Relaxed point defects in TiSc3C2 (P-3m1)

Each is one defect in a periodic cell, named by the atoms that it adds and removes. Nearby atoms may have rearranged, and its site needn't be the most stable one. Unless it was free, the lattice is the bulk crystal's, which may come from another functional.

O in place of one C atom (C83OSc126Ti42, net moment 0.9 μB), relaxed in r2SCAN:
252
Lattice="1.631 -8.475 0 -8.1551 2.825 0 0 0 -64.0404" pbc="T T T"
Ti 1.631 -8.474 -64.003
Ti -3.261 -5.65 -64.005
Ti 0.001 -5.651 -64.003
Ti -4.894 -2.825 -64.003
Ti -1.631 -2.825 -64.005
Ti -6.524 0.001 -64.005
Ti -3.262 0 -64.005
C 0.001 -7.533 -62.715
C -4.894 -4.708 -62.715
C -1.63 -4.71 -62.717
C -6.524 -1.884 -62.715
C -3.264 -1.883 -62.717
C 0.001 -1.882 -62.717
C -4.893 0.942 -62.719
Ti -1.631 -6.595 -61.757
Ti -3.26 -3.769 -61.758
Ti 0.001 -3.764 -61.758
Ti -4.895 -0.94 -61.757
Ti -1.634 -0.943 -61.758
Ti -6.522 1.885 -61.757
Ti -6.524 -3.767 -61.745
Sc -0.005 -7.538 -58.975
Sc -4.886 -4.71 -58.975
Sc -1.64 -4.711 -58.974
Sc -6.526 -1.877 -58.975
Sc -3.26 -1.874 -58.974
Sc 0.007 -1.89 -58.974
Sc -4.893 0.942 -58.965
C -1.593 -6.597 -57.709
O -6.524 -3.767 -57.682
C -3.301 -3.758 -57.713
C 0.012 -3.804 -57.713
C -4.917 -0.972 -57.709
C -1.604 -0.913 -57.713
C -6.538 1.919 -57.709
Sc -3.256 -5.645 -56.466
Sc -0.01 -5.648 -56.466
Sc -4.886 -2.817 -56.466
Sc -1.631 -2.825 -56.475
Sc -6.531 0.003 -56.466
Sc -3.261 -0.008 -56.466
Sc -8.152 2.815 -56.466
Sc -1.631 -6.591 -53.441
Sc -6.524 -3.767 -53.443
Sc -3.262 -3.766 -53.443
Sc -0.001 -3.767 -53.443
Sc -4.892 -0.942 -53.441
Sc -1.63 -0.942 -53.443
Sc -6.525 1.883 -53.441
C -3.262 -5.65 -52.186
C 0 -5.65 -52.186
C -4.893 -2.825 -52.186
C -1.631 -2.825 -52.188
C -6.524 0 -52.186
C -3.262 0 -52.186
C 0 0 -52.186
Sc 0 -7.534 -50.962
Sc -4.893 -4.708 -50.962
Sc -1.631 -4.708 -50.961
Sc -6.524 -1.883 -50.962
Sc -3.262 -1.884 -50.961
Sc 0 -1.883 -50.961
Sc -4.893 0.942 -50.96
Sc 0 -5.65 -48.066
Sc -3.262 -5.65 -48.067
Sc -4.893 -2.825 -48.066
Sc -1.631 -2.825 -48.066
Sc -6.524 0 -48.067
Sc -3.262 0 -48.067
Sc 0 0 -48.066
Sc -1.631 -6.592 -45.174
Sc -6.524 -3.767 -45.174
Sc -3.262 -3.767 -45.174
Sc 0 -3.767 -45.174
Sc -4.893 -0.942 -45.174
Sc -1.631 -0.942 -45.174
Sc -6.524 1.883 -45.174
C -3.262 -5.65 -43.943
C 0 -5.65 -43.943
C -4.893 -2.825 -43.943
C -1.631 -2.825 -43.943
C -6.524 0 -43.943
C -3.262 0 -43.943
C 0 0 -43.943
Sc 0 -7.533 -42.695
Sc -4.893 -4.708 -42.695
Sc -1.631 -4.708 -42.695
Sc -6.524 -1.883 -42.695
Sc -3.262 -1.883 -42.695
Sc 0 -1.883 -42.695
Sc -4.893 0.942 -42.695
Sc -3.262 -5.65 -39.594
Sc 0 -5.65 -39.594
Sc -4.893 -2.825 -39.594
Sc -1.631 -2.825 -39.594
Sc -6.524 0 -39.594
Sc -3.262 0 -39.594
Sc 0 0 -39.594
C 0 -7.533 -38.363
C -4.893 -4.708 -38.363
C -1.631 -4.708 -38.363
C -6.524 -1.883 -38.363
C -3.262 -1.883 -38.363
C 0 -1.883 -38.363
C -4.893 0.942 -38.363
Sc -1.631 -6.592 -37.107
Sc -6.524 -3.767 -37.107
Sc -3.262 -3.767 -37.107
Sc 0 -3.767 -37.107
Sc -4.893 -0.942 -37.107
Sc -1.631 -0.942 -37.107
Sc -6.524 1.883 -37.107
Ti 0 -7.533 -34.283
Ti -4.893 -4.708 -34.283
Ti -1.631 -4.708 -34.283
Ti -6.524 -1.883 -34.283
Ti -3.262 -1.883 -34.283
Ti 0 -1.883 -34.283
Ti -4.893 0.942 -34.283
C -1.631 -6.592 -33.319
C -6.524 -3.767 -33.319
C -3.262 -3.767 -33.319
C 0 -3.767 -33.319
C -4.893 -0.942 -33.319
C -1.631 -0.942 -33.319
C -6.524 1.883 -33.319
Ti -3.262 -5.65 -32.032
Ti 0 -5.65 -32.032
Ti -4.893 -2.825 -32.032
Ti -1.631 -2.825 -32.032
Ti -6.524 0 -32.032
Ti -3.262 0 -32.032
Ti 0 0 -32.032
C 0 -7.533 -30.745
C -4.893 -4.708 -30.745
C -1.631 -4.708 -30.745
C -6.524 -1.883 -30.745
C -3.262 -1.883 -30.745
C 0 -1.883 -30.745
C -4.893 0.942 -30.745
Ti -1.631 -6.592 -29.78
Ti -6.524 -3.767 -29.78
Ti -3.262 -3.767 -29.78
Ti 0 -3.767 -29.78
Ti -4.893 -0.942 -29.78
Ti -1.631 -0.942 -29.78
Ti -6.524 1.883 -29.78
Sc 0 -7.533 -26.956
Sc -4.893 -4.708 -26.956
Sc -1.631 -4.708 -26.956
Sc -6.524 -1.883 -26.956
Sc -3.262 -1.883 -26.956
Sc 0 -1.883 -26.956
Sc -4.893 0.942 -26.956
C -1.631 -6.592 -25.7
C -6.524 -3.767 -25.7
C -3.262 -3.767 -25.7
C 0 -3.767 -25.7
C -4.893 -0.942 -25.7
C -1.631 -0.942 -25.7
C -6.524 1.883 -25.7
Sc -3.262 -5.65 -24.47
Sc 0 -5.65 -24.47
Sc -4.893 -2.825 -24.47
Sc -1.631 -2.825 -24.47
Sc -6.524 0 -24.47
Sc -3.262 0 -24.47
Sc 0 0 -24.47
Sc -1.631 -6.592 -21.368
Sc -6.524 -3.767 -21.368
Sc -3.262 -3.767 -21.368
Sc 0 -3.767 -21.368
Sc -4.893 -0.942 -21.368
Sc -1.631 -0.942 -21.368
Sc -6.524 1.883 -21.368
C -3.262 -5.65 -20.12
C 0 -5.65 -20.12
C -4.893 -2.825 -20.12
C -1.631 -2.825 -20.12
C -6.524 0 -20.12
C -3.262 0 -20.12
C 0 0 -20.12
Sc 0 -7.533 -18.89
Sc -4.893 -4.708 -18.89
Sc -1.631 -4.708 -18.89
Sc -6.524 -1.883 -18.89
Sc -3.262 -1.883 -18.89
Sc 0 -1.883 -18.89
Sc -4.893 0.942 -18.89
Sc -3.262 -5.65 -15.998
Sc 0 -5.65 -15.998
Sc -4.893 -2.825 -15.998
Sc -1.631 -2.825 -15.998
Sc -6.524 0 -15.998
Sc -3.262 0 -15.998
Sc 0 0 -15.998
Sc -1.631 -6.592 -13.106
Sc -6.524 -3.767 -13.106
Sc -3.262 -3.767 -13.106
Sc 0 -3.767 -13.106
Sc -4.893 -0.942 -13.106
Sc -1.631 -0.942 -13.106
Sc -6.524 1.883 -13.106
C -3.262 -5.65 -11.875
C 0 -5.65 -11.875
C -4.893 -2.825 -11.875
C -1.631 -2.825 -11.875
C -6.524 0 -11.875
C -3.262 0 -11.875
C 0 0 -11.875
Sc 0 -7.533 -10.627
Sc -4.893 -4.708 -10.627
Sc -1.631 -4.708 -10.627
Sc -6.524 -1.883 -10.627
Sc -3.262 -1.883 -10.627
Sc 0 -1.883 -10.627
Sc -4.893 0.942 -10.627
Sc -3.262 -5.65 -7.525
Sc 0 -5.65 -7.525
Sc -4.893 -2.825 -7.525
Sc -1.631 -2.825 -7.525
Sc -6.524 0 -7.525
Sc -3.262 0 -7.525
Sc 0 0 -7.525
C 0 -7.533 -6.295
C -4.893 -4.708 -6.295
C -1.631 -4.708 -6.295
C -6.524 -1.883 -6.295
C -3.262 -1.883 -6.295
C 0 -1.883 -6.295
C -4.893 0.942 -6.295
Sc -1.631 -6.592 -5.039
Sc -6.524 -3.767 -5.039
Sc -3.262 -3.767 -5.039
Sc 0 -3.767 -5.039
Sc -4.893 -0.942 -5.039
Sc -1.631 -0.942 -5.039
Sc -6.524 1.883 -5.039
Ti 0 -7.533 -2.215
Ti -4.893 -4.708 -2.215
Ti -1.631 -4.708 -2.215
Ti -6.524 -1.883 -2.215
Ti -3.262 -1.884 -2.215
Ti 0 -1.883 -2.215
Ti -4.893 0.942 -2.215
C -1.631 -6.592 -1.251
C -3.262 -3.767 -1.251
C 0 -3.767 -1.251
C -4.893 -0.942 -1.251
C -1.631 -0.942 -1.251
C -6.524 1.884 -1.251
C -6.524 -3.767 -1.249
